Relaxed crystal structures

Er3Ni7Be2 (R-3m), relaxed in r2SCAN:
{"group": "R-3m", "cell": {"a": 4.971, "c": 22.293}, "sites": [["Er", "3a", 0, 0, 0], ["Er", "6c", 0, 0, 0.1408], ["Ni", "3b", 0, 0, 0.5], ["Ni", "18h", 0.166, 0.834, 0.4093], ["Be", "6c", 0, 0, 0.3331]]}

Li3YNi8 (R3m), relaxed in r2SCAN:
{"group": "R3m", "cell": {"a": 4.757, "c": 23.402}, "sites": [["Li", "3a", 0, 0, 0], ["Li", "3a", 0, 0, 0.1144], ["Li", "3a", 0, 0, 0.4825], ["Y", "3a", 0, 0, 0.6132], ["Ni", "3a", 0, 0, 0.3014], ["Ni", "3a", 0, 0, 0.8002], ["Ni", "9b", 0.1656, 0.8344, 0.3858], ["Ni", "9b", 0.1673, 0.8327, 0.8813]]}

HoNi4In6 (I-42m), relaxed in r2SCAN:
{"group": "I-42m", "cell": {"a": 6.616, "c": 9.513}, "sites": [["Ho", "2a", 0, 0, 0], ["Ni", "8i", 0.1664, 0.1664, 0.4322], ["In", "4c", 0, 0.5, 0], ["In", "8i", 0.1782, 0.1782, 0.7116]]}

TbNi3Cu2 (P6/mmm), relaxed in r2SCAN:
{"group": "P6/mmm", "cell": {"a": 4.908, "c": 3.92}, "sites": [["Tb", "1a", 0, 0, 0], ["Ni", "3g", 0.5, 0, 0.5], ["Cu", "2c", "1/3", "2/3", 0]]}
